Relaxed surfaces of NiAlNb6 (Pm-3)

Miller indices refer to the conventional cell with roughly a = 5.1 Å. A slab's termination, or an adsorbate's site, needn't be the most stable one. Unless it was free, the lattice is the bulk crystal's, which may come from another functional.

A (111) slab (8 Al, 48 Nb and 8 Ni atoms, net moment 0.2 μB), relaxed in r2SCAN:
64
Lattice="7.2508 0 0 0 12.5588 0 0 0 26.6206" pbc="T T F"
Al 7.242 12.528 7.526
Nb 4.352 0.251 8.328
Nb 1.716 2.316 8.304
Nb 0.599 6.749 8.311
Nb 5.505 8.73 8.33
Nb 1.13 9.833 8.305
Nb 4.86 3.528 8.359
Ni 0.051 4.211 9.033
Ni 3.6 10.437 9.077
Nb 1.808 0.052 9.617
Nb 6.292 1.536 9.591
Nb 2.799 4.654 9.588
Nb 5.46 6.387 9.607
Nb 2.629 7.809 9.63
Nb 6.403 10.962 9.651
Al 3.62 2.077 10.356
Al 0.006 8.388 10.415
Nb 5.399 4.198 11.038
Nb 0.932 5.785 11.028
Nb 4.548 8.854 11.041
Nb 0.916 2.599 11.067
Nb 1.793 10.461 11.076
Nb 4.547 12.053 11.091
Ni 0.002 0.009 11.841
Ni 3.622 6.276 11.805
Nb 2.688 0.545 12.58
Nb 5.438 2.055 12.589
Nb 2.743 3.687 12.553
Nb 6.31 6.815 12.595
Nb 1.812 8.341 12.596
Nb 6.38 9.951 12.629
Al 0.002 4.193 13.299
Al 3.623 10.459 13.322
Nb 5.438 0.038 14.032
Nb 0.938 1.549 14.04
Nb 4.496 4.701 13.992
Nb 1.814 6.311 14.024
Nb 4.567 7.837 14.026
Nb 0.883 10.965 14.068
Ni 3.624 2.085 14.779
Ni 0.004 8.376 14.816
Nb 6.329 2.599 15.53
Nb 1.832 4.191 15.545
Nb 6.328 5.798 15.58
Nb 2.694 8.867 15.592
Nb 5.478 10.454 15.582
Nb 2.71 12.053 15.554
Al 3.62 6.264 16.205
Al 0.006 0.016 16.265
Nb 4.584 0.557 17.03
Nb 1.818 2.041 17.004
Nb 4.473 3.69 16.969
Nb 0.997 6.843 16.99
Nb 5.416 8.265 17.014
Nb 0.826 9.998 17.032
Ni 0.026 4.215 17.543
Ni 3.574 10.441 17.588
Nb 6.525 1.842 18.293
Nb 2.495 4.819 18.316
Nb 5.371 5.922 18.291
Nb 3.026 7.903 18.31
Nb 6.016 11.124 18.262
Nb 1.909 12.336 18.317
Al 3.634 2.124 19.095

A (111) slab (4 Al, 24 Nb and 4 Ni atoms, net moment 0.3 μB), relaxed in r2SCAN with the first 12 atoms held:
32
Lattice="7.2508 0 0 3.6254 6.2794 0 0 0 25.8943" pbc="T T F"
Nb 2.702 0.533 11.076
Nb 5.438 2.074 11.076
Nb 2.736 3.673 11.076
Ni 0 0 11.83
Nb 8.14 2.607 12.584
Nb 5.438 4.206 12.584
Nb 8.174 5.746 12.584
Al 3.625 2.093 13.31
Nb 6.361 1.58 14.037
Nb 9.953 4.719 14.037
Nb 5.438 6.26 14.037
Ni 7.251 4.186 14.79
Al 0 0 7.516
Nb 6.059 2.635 8.299
Nb 9.191 3.93 8.299
Nb 6.503 5.994 8.299
Ni 3.625 2.093 9.067
Nb 8.103 1.597 9.604
Nb 4.582 4.744 9.604
Nb 9.068 6.219 9.604
Al 7.251 4.186 10.339
Nb 4.56 0.493 15.597
Nb 1.772 2.084 15.597
Nb 4.544 3.703 15.597
Al 0 0 16.183
Nb 6.436 2.549 16.98
Nb 9.076 4.299 16.98
Nb 6.241 5.71 16.98
Ni 3.625 2.093 17.569
Nb 5.56 0.318 18.304
Nb 1.121 1.306 18.304
Nb 4.196 4.656 18.304

A (100) slab (2 Al, 12 Nb and 2 Ni atoms), relaxed in r2SCAN with the first 8 atoms held:
16
Lattice="5.1271 0 0 0 5.1271 0 0 0 23.7763" pbc="T T F"
Nb 1.258 0 9.954
Nb 3.869 0 9.954
Al 2.564 2.564 9.954
Nb 0 2.564 11.259
Ni 0 0 12.517
Nb 2.564 1.258 12.517
Nb 2.564 3.869 12.517
Nb 0 2.564 13.775
Nb 2.564 1.264 7.532
Nb 2.564 3.864 7.532
Ni 0 0 7.613
Nb 0 2.564 8.51
Nb 1.235 0 14.973
Nb 3.892 0 14.973
Al 2.564 2.564 15.125
Nb 0 2.564 16.242

A (210) slab (10 Al, 60 Nb and 10 Ni atoms, net moment 9.8 μB), relaxed in r2SCAN:
80
Lattice="5.1271 0 0 0 22.9292 0 0 0 26.2446" pbc="T T F"
Ni 0 22.769 7.861
Nb 0 4.785 8.181
Nb 0 16.253 8.201
Al 2.564 3.38 8.439
Al 2.564 14.872 8.435
Nb 2.564 0.378 8.518
Nb 2.564 6.217 8.582
Nb 2.564 11.787 8.564
Nb 2.564 17.704 8.59
Nb 1.319 9.073 8.748
Nb 3.808 9.073 8.748
Nb 1.305 20.554 8.768
Nb 3.822 20.554 8.768
Nb 0 2.336 9.132
Nb 0 13.82 9.131
Ni 0 6.899 9.666
Ni 0 18.362 9.68
Nb 0 11.451 10.15
Nb 0 0.042 10.289
Nb 2.564 13.12 10.739
Nb 2.564 1.671 10.779
Nb 1.271 4.552 10.78
Nb 3.856 4.552 10.78
Nb 2.564 7.452 10.816
Nb 1.273 16.026 10.789
Nb 3.854 16.026 10.789
Nb 2.564 18.929 10.823
Al 2.564 10.298 10.898
Al 2.564 21.784 10.928
Nb 0 9.145 11.519
Nb 0 20.62 11.54
Ni 0 2.298 11.919
Ni 0 13.728 11.881
Nb 0 6.832 12.482
Nb 0 18.297 12.494
Nb 2.564 2.881 13.015
Nb 2.564 14.356 12.986
Al 2.564 5.732 13.122
Nb 1.25 11.471 13.087
Nb 3.877 11.471 13.087
Al 2.564 17.197 13.122
Nb 2.564 8.583 13.23
Nb 1.25 22.923 13.158
Nb 3.877 22.923 13.158
Nb 2.564 20.037 13.259
Nb 0 4.632 13.763
Nb 0 16.096 13.751
Ni 0 9.166 14.326
Ni 0 20.666 14.364
Nb 0 2.32 14.726
Nb 0 13.773 14.705
Al 2.564 1.166 15.346
Al 2.564 12.61 15.317
Nb 2.564 4.012 15.429
Nb 2.564 15.465 15.421
Nb 1.271 6.912 15.464
Nb 3.856 6.912 15.464
Nb 2.564 9.794 15.465
Nb 1.273 18.367 15.456
Nb 3.854 18.367 15.456
Nb 2.564 21.273 15.505
Nb 0 11.423 15.956
Nb 0 0.013 16.095
Ni 0 4.565 16.578
Ni 0 16.032 16.564
Nb 0 9.129 17.113
Nb 0 20.574 17.113
Nb 1.319 2.391 17.496
Nb 3.808 2.391 17.496
Nb 1.305 13.84 17.477
Nb 3.822 13.84 17.477
Nb 2.564 5.248 17.663
Nb 2.564 11.086 17.727
Nb 2.564 16.689 17.654
Nb 2.564 22.607 17.681
Al 2.564 8.085 17.806
Al 2.564 19.521 17.81
Nb 0 18.141 18.044
Nb 0 6.679 18.064
Ni 0 11.625 18.384

A (211) slab (5 Al, 30 Nb and 5 Ni atoms), relaxed in r2SCAN:
40
Lattice="7.2508 0 0 0 8.8804 0 0 0 24.2186" pbc="T T F"
Nb 6.081 6.769 7.66
Nb 0.993 2.369 7.756
Al 3.659 1.353 7.91
Nb 5.468 3.535 8.018
Nb 1.799 7.898 7.998
Ni 3.606 5.89 8.237
Nb 6.479 0.766 8.484
Nb 0.778 5.238 8.526
Nb 2.72 3.735 9.407
Nb 4.561 8.147 9.582
Nb 1.804 0.697 9.954
Nb 5.509 5.156 9.975
Ni 7.249 2.961 10.075
Al 7.236 7.405 10.078
Nb 4.562 2.224 10.502
Nb 2.675 6.718 10.566
Nb 6.35 0.777 11.533
Nb 0.897 5.153 11.576
Ni 3.625 0 12.109
Nb 1.855 2.21 12.051
Al 3.625 4.44 12.109
Nb 5.396 6.671 12.167
Nb 6.354 3.727 12.643
Nb 0.901 8.103 12.686
Nb 4.576 2.163 13.653
Nb 2.689 6.657 13.716
Al 0.015 1.475 14.14
Ni 0.002 5.92 14.144
Nb 1.742 3.724 14.244
Nb 5.447 8.184 14.265
Nb 2.69 0.734 14.636
Nb 4.531 5.145 14.812
Nb 6.472 3.643 15.692
Nb 0.772 8.115 15.734
Ni 3.645 2.99 15.982
Nb 5.452 0.983 16.22
Nb 1.783 5.345 16.201
Al 3.591 7.527 16.309
Nb 6.258 6.512 16.463
Nb 1.17 2.111 16.559

A (110) slab (3 Al, 18 Nb and 3 Ni atoms), relaxed in r2SCAN with the first 8 atoms held:
24
Lattice="5.1271 0 0 0 7.2508 0 0 0 24.7668" pbc="T T F"
Al 2.564 0 11.015
Ni 0 3.625 11.015
Nb 2.564 4.515 11.905
Nb 0 6.328 11.939
Nb 1.258 1.813 12.828
Nb 3.869 1.813 12.828
Nb 0 4.549 13.718
Nb 2.564 6.361 13.751
Al 2.564 3.594 7.482
Ni 0 0.153 7.879
Nb 2.564 0.838 8.292
Nb 0 2.899 8.338
Nb 1.26 5.413 9.245
Nb 3.867 5.413 9.245
Nb 0 1.023 10.111
Nb 2.564 2.674 10.126
Ni 0 0.05 14.601
Al 2.564 3.628 14.589
Nb 0 2.714 15.639
Nb 2.564 0.992 15.655
Nb 1.28 5.412 16.334
Nb 3.847 5.412 16.334
Nb 0 0.621 17.023
Nb 2.564 2.964 17.212

A (221) slab (12 Al, 72 Nb and 12 Ni atoms), relaxed in r2SCAN:
96
Lattice="11.4646 0 0 -4.5858 13.7575 0 0 0 25.0661" pbc="T T F"
Nb 1.688 1.105 7.628
Nb -0.571 8.064 7.601
Ni 2.124 8.504 7.839
Nb -1.466 5.332 8.171
Nb -3.797 12.216 8.187
Al 5.844 5.764 8.291
Al 3.55 12.616 8.277
Nb 10.393 0.854 8.444
Nb 8.125 7.761 8.439
Nb 3.424 4.308 8.549
Nb 1.2 11.112 8.453
Nb 1.015 6.112 8.811
Nb -1.266 12.956 8.862
Nb 4.261 9.87 9.108
Nb 0.672 2.956 9.164
Nb 6.685 3.038 9.16
Nb -1.619 9.874 9.165
Ni 9.279 3.084 9.336
Ni 6.943 9.971 9.348
Nb 3.416 6.892 9.445
Nb 1.115 13.732 9.462
Nb 3.376 2.066 9.833
Nb 1.057 9.03 9.938
Nb 8.031 5.606 10.015
Al 1.112 0.367 10.14
Al -1.159 7.26 10.116
Nb 5.709 12.484 10.051
Nb 8.021 0.731 10.414
Nb 5.746 7.63 10.421
Nb 5.188 4.497 10.697
Nb 2.871 11.385 10.72
Nb -0.542 4.619 10.795
Ni 2.299 4.553 10.826
Nb -2.86 11.488 10.814
Ni -0.006 11.479 10.845
Nb 10.32 1.541 11.283
Nb 8.036 8.406 11.268
Al 5.741 1.893 11.621
Al 3.448 8.772 11.638
Nb 3.472 0.18 11.683
Nb 8.003 3.671 11.699
Nb 1.196 7.031 11.677
Nb 5.705 10.535 11.691
Nb 1.158 2.311 12.169
Nb -1.129 9.191 12.158
Nb 4.036 6.09 12.384
Nb 1.733 12.974 12.404
Ni 6.881 6.114 12.52
Ni 4.583 12.994 12.546
Nb -1.733 6.133 12.662
Nb -4.036 13.018 12.682
Nb 3.428 3.039 12.897
Nb 1.129 9.917 12.908
Nb 8.047 1.679 13.367
Al 10.31 3.457 13.445
Nb 1.114 5.171 13.383
Nb 5.759 8.572 13.375
Al 8.016 10.335 13.428
Nb -1.196 12.076 13.389
Nb 5.73 3.809 13.783
Nb 3.429 10.702 13.798
Ni 2.287 0.797 14.24
Ni 0.006 7.629 14.221
Nb 5.128 0.731 14.271
Nb 2.86 7.619 14.252
Nb 8.594 7.723 14.346
Nb 10.862 0.853 14.37
Nb 5.719 11.478 14.645
Nb 8.03 4.619 14.652
Al 3.474 4.983 14.926
Nb 5.755 6.624 15.015
Al 1.159 11.848 14.951
Nb -1.057 10.078 15.128
Nb 3.434 13.502 15.051
Nb 1.21 3.284 15.233
Nb -1.115 5.375 15.604
Nb -3.416 12.215 15.621
Ni 6.771 2.266 15.73
Ni 4.522 9.137 15.718
Nb 9.365 2.312 15.906
Nb 3.914 2.395 15.902
Nb 1.619 9.234 15.901
Nb 7.203 9.238 15.958
Nb 1.266 6.152 16.204
Nb -1.015 12.996 16.255
Nb 1.162 1.042 16.517
Nb 5.657 4.497 16.622
Nb -1.2 7.995 16.613
Nb 3.34 11.347 16.627
Al 7.914 6.492 16.789
Al 5.62 13.344 16.775
Nb 6.052 0.018 16.895
Nb 3.797 6.892 16.88
Ni -2.124 10.603 17.227
Nb 2.898 4.245 17.438
Nb 0.571 11.044 17.465

A (201) slab (10 Al, 60 Nb and 10 Ni atoms, net moment 11.9 μB), relaxed in r2SCAN:
80
Lattice="5.1271 0 0 0 22.9292 0 0 0 26.2446" pbc="T T F"
Al 2.564 1.173 7.533
Nb 2.564 7.987 8.112
Nb 2.564 19.468 8.125
Nb 0 0.642 8.567
Nb 0 6.494 8.61
Nb 0 12.194 8.585
Nb 0 17.933 8.585
Nb 1.228 3.367 8.721
Nb 3.9 3.367 8.721
Ni 0 9.214 8.728
Nb 1.189 14.85 8.731
Nb 3.938 14.85 8.731
Ni 0 20.647 8.777
Nb 2.564 10.197 9.125
Nb 2.564 21.729 9.097
Al 2.564 5.731 9.667
Al 2.564 17.196 9.651
Nb 2.564 12.586 10.153
Nb 2.564 1.104 10.317
Nb 0 5.165 10.807
Nb 1.27 7.994 10.843
Nb 3.857 7.994 10.843
Nb 0 10.965 10.765
Nb 0 16.634 10.788
Nb 1.274 19.444 10.835
Nb 3.853 19.444 10.835
Nb 0 22.411 10.825
Ni 0 2.268 10.899
Ni 0 13.737 10.903
Nb 2.564 3.425 11.409
Nb 2.564 14.874 11.384
Al 2.564 10.31 11.945
Al 2.564 21.751 11.988
Nb 2.564 17.229 12.539
Nb 2.564 5.754 12.557
Nb 0 4.027 13.119
Ni 0 6.879 13.122
Nb 0 9.73 13.126
Nb 1.266 12.618 13.092
Nb 3.862 12.618 13.092
Nb 0 15.491 13.112
Ni 0 18.343 13.122
Nb 0 21.195 13.132
Nb 1.266 1.14 13.153
Nb 3.862 1.14 13.153
Nb 2.564 8.003 13.688
Nb 2.564 19.458 13.706
Al 2.564 3.447 14.3
Al 2.564 14.935 14.256
Nb 2.564 10.333 14.835
Nb 2.564 21.813 14.861
Ni 0 0.02 15.342
Ni 0 11.489 15.345
Nb 1.27 5.763 15.402
Nb 3.857 5.763 15.402
Nb 0 8.593 15.438
Nb 0 14.275 15.419
Nb 1.274 17.243 15.409
Nb 3.853 17.243 15.409
Nb 0 2.793 15.48
Nb 0 20.053 15.457
Nb 2.564 12.654 15.928
Nb 2.564 1.172 16.092
Al 2.564 8.026 16.577
Al 2.564 19.491 16.593
Nb 2.564 3.56 17.119
Nb 2.564 14.958 17.148
Ni 0 4.543 17.517
Nb 1.228 10.391 17.524
Nb 3.9 10.391 17.524
Ni 0 16.039 17.468
Nb 1.189 21.837 17.514
Nb 3.938 21.837 17.514
Nb 0 7.264 17.634
Nb 0 1.563 17.659
Nb 0 13.116 17.677
Nb 0 18.754 17.66
Nb 2.564 5.771 18.132
Nb 2.564 17.219 18.12
Al 2.564 12.584 18.712

A (321) slab (8 Al, 48 Nb and 8 Ni atoms), relaxed in r2SCAN with the first 24 atoms held:
64
Lattice="8.8804 0 0 2.9601 11.0758 0 0 0 25.4316" pbc="T T F"
Nb 6.674 0.59 11.19
Nb 11.087 8.882 11.177
Al 4.44 2.373 11.514
Ni 8.88 2.373 11.514
Nb 5.166 5.157 11.526
Nb 6.674 10.666 11.501
Nb 2.206 4.157 11.837
Nb 9.634 6.941 11.85
Nb 8.127 4.926 12.548
Nb 6.674 7.71 12.56
Nb 2.206 1.201 12.897
Nb 3.714 6.71 12.871
Al 4.44 9.494 12.884
Ni 8.88 9.494 12.884
Nb 8.127 0.201 13.207
Nb 6.674 2.985 13.22
Nb 5.166 0.97 13.918
Nb 3.714 3.754 13.931
Nb 0.754 2.754 14.241
Al 1.48 5.538 14.254
Ni 5.92 5.538 14.254
Nb 11.087 8.322 14.267
Nb 8.127 7.322 14.578
Nb 6.674 10.105 14.59
Al 1.393 3.122 7.472
Nb 2.356 5.76 7.709
Nb 1.019 0.212 7.781
Nb 8.018 5.035 7.8
Ni 5.999 3.274 7.856
Nb 6.717 7.973 8.058
Nb 3.556 8.465 8.45
Nb 5.222 5.863 8.585
Al 10.323 10.293 8.724
Nb 8.17 1.916 8.824
Nb 9.676 7.373 8.807
Ni 5.866 10.233 8.978
Nb 4.959 0.933 9.119
Nb 3.724 3.817 9.096
Nb 9.57 4.554 9.797
Nb 2.206 1.794 9.863
Nb 8.164 9.088 10.15
Nb 6.735 3.546 10.16
Ni 2.936 6.33 10.205
Al 7.417 6.331 10.194
Nb 5.152 8.059 10.444
Nb 3.656 10.885 10.506
Nb 5.164 8.119 15.339
Nb 3.71 10.938 15.334
Al 7.39 1.585 15.51
Nb 9.592 9.95 15.506
Ni 2.988 1.591 15.652
Nb 8.136 4.332 15.757
Nb 3.654 6.11 15.881
Nb 5.319 3.401 16.009
Nb 2.269 4.051 16.472
Nb 9.795 6.968 16.578
Nb 6.54 6.164 16.704
Ni 2.978 8.757 16.72
Nb 5.087 0.655 16.847
Al 7.552 8.793 17.003
Nb 0.716 1.94 17.169
Nb 5.232 10.285 17.203
Nb 10.811 11.074 17.68
Nb 7.009 2.712 17.89

A (312) slab (8 Al, 48 Nb and 8 Ni atoms), relaxed in r2SCAN:
64
Lattice="8.8804 0 0 -2.9601 11.0758 0 0 0 25.0954" pbc="T T F"
Nb 4.718 9.406 7.675
Al -1.559 7.886 7.788
Nb 1.104 1.185 7.905
Nb 3.794 5.561 7.921
Nb 2.111 10.932 7.974
Ni 2.796 7.897 8.094
Nb -0.673 3.351 8.243
Nb 0.595 6.089 8.177
Nb 5.085 2.63 8.767
Nb 6.76 5.235 8.832
Al 7.398 0.809 9.082
Nb 2.291 3.669 9.089
Nb 0.725 9.146 9.101
Ni 3.03 0.761 9.229
Nb -2.293 10.036 9.426
Nb 5.206 7.292 9.56
Nb 2.195 6.421 10.149
Nb 3.703 9.351 10.194
Nb 0.741 2.021 10.433
Ni 0.018 4.739 10.515
Al 4.469 4.745 10.499
Nb -0.681 7.499 10.457
Nb 6.663 2.975 10.812
Nb 5.191 0.259 10.861
Nb 3.717 2.207 11.497
Nb -0.753 10.497 11.479
Nb 6.692 5.936 11.83
Nb 8.11 0.37 11.864
Al 1.469 8.716 11.874
Ni 5.938 8.722 11.872
Nb 2.235 4.197 12.205
Nb 3.727 6.928 12.249
Nb -0.767 3.357 12.847
Nb 0.726 6.088 12.891
Al 1.491 1.569 13.222
Ni 5.902 1.562 13.224
Nb 3.731 9.915 13.231
Nb 5.148 4.348 13.266
Nb -0.756 8.077 13.599
Nb 0.753 10.864 13.616
Nb -2.231 10.026 14.234
Nb 5.178 7.309 14.283
Nb 3.641 2.785 14.638
Ni 2.942 5.546 14.581
Al 7.371 5.54 14.596
Nb 2.219 8.263 14.663
Nb 8.138 0.934 14.901
Nb 0.765 3.863 14.946
Nb 6.635 2.993 15.536
Nb 5.253 0.249 15.67
Ni -0.07 9.524 15.867
Nb 2.235 1.139 15.995
Nb 0.67 6.616 16.006
Al 4.442 9.476 16.014
Nb 5.081 5.05 16.263
Nb 6.756 7.655 16.329
Nb 2.365 4.196 16.918
Nb 3.633 6.934 16.852
Ni 0.164 2.387 17.002
Nb -2.111 10.428 17.121
Nb -0.834 4.724 17.174
Nb 1.856 9.1 17.19
Al 4.519 2.399 17.307
Nb 7.123 0.879 17.42
